Relaxed surfaces of SrSnCd (P-62m)

Miller indices refer to the conventional cell with roughly a = 7.9 Å, c = 4.8 Å. A slab's termination, or an adsorbate's site, needn't be the most stable one. Unless it was free, the lattice is the bulk crystal's, which may come from another functional.

A (11-21) slab (9 Cd, 9 Sn and 9 Sr atoms), relaxed in RPBE with the first 9 atoms held:
27
Lattice="9.4918 0 0 -0.8322 9.4552 0 0 0 23.2429" pbc="T T F"
Sn 7.355 1.122 10.837
Sn 0.472 7.425 10.837
Sr 8.141 4.488 11.074
Sr 3.757 8.503 11.074
Cd 4.779 2.613 11.626
Cd 2.184 4.989 11.626
Sr 1.148 1.253 11.933
Sn 5.218 5.698 12.406
Cd 7.388 8.067 12.397
Sn 7.542 4.592 7.49
Sn 3.913 7.915 7.49
Sr 5.583 1.779 7.906
Sr 1.283 5.717 7.906
Cd 9.181 2.374 8.645
Cd 1.56 9.354 8.645
Cd 4.815 5.257 8.678
Sr 7.196 7.857 8.727
Sn 2.691 2.939 9.349
Sn 3.907 0.843 14.21
Sr 7.19 1.842 14.21
Sn 0.497 3.966 14.21
Sr 1.204 7.323 14.21
Cd 7.539 5.614 14.591
Cd 4.932 8.002 14.591
Sr 3.719 4.061 14.994
Cd 1.105 1.206 15.3
Sn 7.715 8.424 15.462

A (11-21) slab (9 Cd, 9 Sn and 9 Sr atoms), relaxed in RPBE with the first 15 atoms held:
27
Lattice="9.4918 0 0 -0.8322 9.4552 0 0 0 23.2429" pbc="T T F"
Sn 7.542 4.592 6.24
Sn 3.913 7.915 6.24
Sr 5.583 1.779 6.656
Sr 1.283 5.717 6.656
Cd 9.181 2.374 7.395
Cd 4.815 5.257 7.428
Cd 1.56 9.354 7.395
Sr 7.196 7.857 7.477
Sn 2.691 2.939 8.099
Sn 7.355 1.122 9.587
Sn 0.472 7.425 9.587
Sr 8.141 4.488 9.824
Sr 3.757 8.503 9.824
Cd 4.779 2.613 10.376
Cd 2.184 4.989 10.376
Sr 1.163 1.269 10.625
Cd 7.439 8.122 11.155
Sn 5.198 5.676 11.381
Sn 3.903 0.849 12.944
Sn 0.503 3.963 12.944
Sr 7.189 1.869 12.951
Sr 1.232 7.325 12.951
Cd 7.593 5.635 13.362
Cd 4.948 8.058 13.362
Sr 3.667 4.003 13.862
Cd 1.096 1.197 14.014
Sn 7.735 8.445 14.224

A (11-21) slab (9 Cd, 9 Sn and 9 Sr atoms), relaxed in RPBE with the first 14 atoms held:
27
Lattice="9.4918 0 0 -0.8322 9.4552 0 0 0 23.2429" pbc="T T F"
Sn 7.715 8.424 6.531
Cd 1.105 1.206 6.693
Sr 3.719 4.061 6.999
Cd 7.539 5.614 7.402
Cd 4.932 8.002 7.402
Sn 3.907 0.843 7.783
Sr 7.19 1.842 7.783
Sn 0.497 3.966 7.783
Sr 1.204 7.323 7.783
Sn 5.218 5.698 9.587
Cd 7.388 8.067 9.596
Sr 1.148 1.253 10.06
Cd 4.779 2.613 10.367
Cd 2.184 4.989 10.367
Sr 8.14 4.537 10.9
Sr 3.805 8.506 10.9
Sn 7.397 1.104 11.188
Sn 0.451 7.466 11.188
Sn 2.701 2.949 12.646
Cd 9.194 2.411 13.336
Cd 4.824 5.267 13.302
Sr 7.2 7.862 13.308
Cd 1.595 9.37 13.336
Sr 5.591 1.787 14.088
Sr 1.29 5.726 14.088
Sn 7.546 4.599 14.51
Sn 3.919 7.92 14.51

A (11-21) slab with H added as an adsorbate (9 Cd, 1 H, 9 Sn and 9 Sr atoms), relaxed in RPBE with the first 15 atoms held:
28
Lattice="9.4918 0 0 -0.8322 9.4552 0 0 0 23.2429" pbc="T T F"
Sn 7.542 4.592 6.24
Sn 3.913 7.915 6.24
Sr 5.583 1.779 6.656
Sr 1.283 5.717 6.656
Cd 9.181 2.374 7.395
Cd 4.815 5.257 7.428
Cd 1.56 9.354 7.395
Sr 7.196 7.857 7.477
Sn 2.691 2.939 8.099
Sn 7.355 1.122 9.587
Sn 0.472 7.425 9.587
Sr 8.141 4.488 9.824
Sr 3.757 8.503 9.824
Cd 4.779 2.613 10.376
Cd 2.184 4.989 10.376
Sr 1.151 1.261 10.629
Sn 5.215 5.656 11.15
Cd 7.426 8.112 11.15
Sn 3.858 0.928 12.93
Sr 7.116 1.826 12.949
Sn 0.451 3.941 12.897
Sr 1.256 7.312 13.095
Cd 7.506 5.606 13.27
Cd 4.712 7.978 13.564
Sr 3.66 4.253 13.825
Cd 1.04 1.206 14.016
Sn 7.624 8.393 14.173
H 3.38 6.688 14.373

A (11-21) slab with H added as an adsorbate (9 Cd, 1 H, 9 Sn and 9 Sr atoms), relaxed in RPBE with the first 14 atoms held:
28
Lattice="9.4918 0 0 -0.8322 9.4552 0 0 0 23.2429" pbc="T T F"
Sn 7.715 8.424 6.531
Cd 1.105 1.206 6.693
Sr 3.719 4.061 6.999
Cd 7.539 5.614 7.402
Cd 4.932 8.002 7.402
Sn 3.907 0.843 7.783
Sr 7.19 1.842 7.783
Sn 0.497 3.966 7.783
Sr 1.204 7.323 7.783
Sn 5.218 5.698 9.587
Cd 7.388 8.067 9.596
Sr 1.148 1.253 10.06
Cd 4.779 2.613 10.367
Cd 2.184 4.989 10.367
Sr 8.158 4.513 10.926
Sr 3.765 8.503 10.899
Sn 7.361 1.082 11.232
Sn 0.467 7.458 11.163
Sn 2.734 2.996 12.621
Cd 5.005 5.311 13.061
Cd 2.275 0.007 13.357
Cd 9.232 2.351 13.421
Sr 7.353 7.926 13.376
Sr 1.389 5.77 14.028
Sr 5.617 1.93 14.108
Sn 4.022 8.05 14.396
Sn 7.617 4.649 14.532
H 3.085 7.037 15.569

A (11-21) slab with H added as an adsorbate (9 Cd, 1 H, 9 Sn and 9 Sr atoms), relaxed in RPBE with the first 14 atoms held:
28
Lattice="9.4918 0 0 -0.8322 9.4552 0 0 0 23.2429" pbc="T T F"
Sn 7.715 8.424 6.531
Cd 1.105 1.206 6.693
Sr 3.719 4.061 6.999
Cd 7.539 5.614 7.402
Cd 4.932 8.002 7.402
Sn 3.907 0.843 7.783
Sr 7.19 1.842 7.783
Sn 0.497 3.966 7.783
Sr 1.204 7.323 7.783
Sn 5.218 5.698 9.587
Cd 7.388 8.067 9.596
Sr 1.148 1.253 10.06
Cd 4.779 2.613 10.367
Cd 2.184 4.989 10.367
Sr 8.161 4.484 10.915
Sr 3.769 8.501 10.929
Sn 7.381 1.104 11.174
Sn 0.456 7.454 11.162
Sn 2.696 2.98 12.64
H 8.351 5.538 13.179
Sr 7.216 7.885 13.308
Cd 4.753 5.315 13.35
Cd 1.459 9.37 13.42
Cd 9.251 2.163 13.451
Sr 5.576 1.772 13.978
Sr 1.286 5.754 14.081
Sn 3.897 7.949 14.543
Sn 7.575 4.61 14.652

A (11-21) slab with H added as an adsorbate (9 Cd, 1 H, 9 Sn and 9 Sr atoms), relaxed in RPBE with the first 15 atoms held:
28
Lattice="9.4918 0 0 -0.8322 9.4552 0 0 0 23.2429" pbc="T T F"
Sn 7.542 4.592 6.24
Sn 3.913 7.915 6.24
Sr 5.583 1.779 6.656
Sr 1.283 5.717 6.656
Cd 9.181 2.374 7.395
Cd 4.815 5.257 7.428
Cd 1.56 9.354 7.395
Sr 7.196 7.857 7.477
Sn 2.691 2.939 8.099
Sn 7.355 1.122 9.587
Sn 0.472 7.425 9.587
Sr 8.141 4.488 9.824
Sr 3.757 8.503 9.824
Cd 4.779 2.613 10.376
Cd 2.184 4.989 10.376
Sr 1.18 1.291 10.634
Sn 5.15 5.589 10.977
Cd 7.443 8.154 11.178
Sn 4.031 0.807 12.921
Sr 1.267 7.363 12.945
Sr 7.253 1.837 12.956
Sn 0.459 4.053 12.952
Cd 4.87 7.702 13.316
Cd 7.314 5.584 13.354
Sr 3.74 4.07 13.711
Cd 1.288 1.324 14.019
Sn 7.979 8.451 14.285
H 7.49 0.116 14.789

A (11-21) slab with CH3 added as an adsorbate (1 C, 9 Cd, 3 H, 9 Sn and 9 Sr atoms), relaxed in RPBE with the first 14 atoms held:
31
Lattice="9.4918 0 0 -0.8322 9.4552 0 0 0 23.2429" pbc="T T F"
Sn 7.715 8.424 6.531
Cd 1.105 1.206 6.693
Sr 3.719 4.061 6.999
Cd 7.539 5.614 7.402
Cd 4.932 8.002 7.402
Sn 3.907 0.843 7.783
Sr 7.19 1.842 7.783
Sn 0.497 3.966 7.783
Sr 1.204 7.323 7.783
Sn 5.218 5.698 9.587
Cd 7.388 8.067 9.596
Sr 1.148 1.253 10.06
Cd 4.779 2.613 10.367
Cd 2.184 4.989 10.367
Sr 8.161 4.507 10.924
Sr 3.757 8.496 10.943
Sn 7.362 1.086 11.215
Sn 0.459 7.458 11.156
Sn 2.736 2.99 12.624
Cd 4.993 5.309 13.044
Cd 2.225 -0.001 13.397
Cd 9.237 2.324 13.43
Sr 7.342 7.935 13.371
Sr 1.376 5.772 14.004
Sr 5.629 1.914 14.084
Sn 4.001 8.018 14.426
Sn 7.614 4.651 14.516
H 3.255 5.799 16.167
C 3.108 6.891 16.227
H 2.051 7.132 16.432
H 3.68 7.232 17.098

A (11-21) slab with CH3 added as an adsorbate (1 C, 9 Cd, 3 H, 9 Sn and 9 Sr atoms), relaxed in RPBE with the first 15 atoms held:
31
Lattice="9.4918 0 0 -0.8322 9.4552 0 0 0 23.2429" pbc="T T F"
Sn 7.542 4.592 6.24
Sn 3.913 7.915 6.24
Sr 5.583 1.779 6.656
Sr 1.283 5.717 6.656
Cd 9.181 2.374 7.395
Cd 4.815 5.257 7.428
Cd 1.56 9.354 7.395
Sr 7.196 7.857 7.477
Sn 2.691 2.939 8.099
Sn 7.355 1.122 9.587
Sn 0.472 7.425 9.587
Sr 8.141 4.488 9.824
Sr 3.757 8.503 9.824
Cd 4.779 2.613 10.376
Cd 2.184 4.989 10.376
Sr 1.162 1.244 10.622
Cd 7.469 8.127 11.148
Sn 5.217 5.672 11.317
Sn 0.481 3.921 12.79
Sn 3.911 0.968 12.92
Sr 7.166 1.934 12.959
Cd 7.633 5.678 13.295
Sr 1.411 7.271 13.263
Cd 4.955 8.124 13.267
Cd 1.107 1.228 13.983
Sr 3.588 4.274 14.03
Sn 7.741 8.472 14.192
C 2.88 6.379 15.466
H 3.912 6.287 15.87
H 2.561 7.362 15.863
H 2.264 5.65 16.042
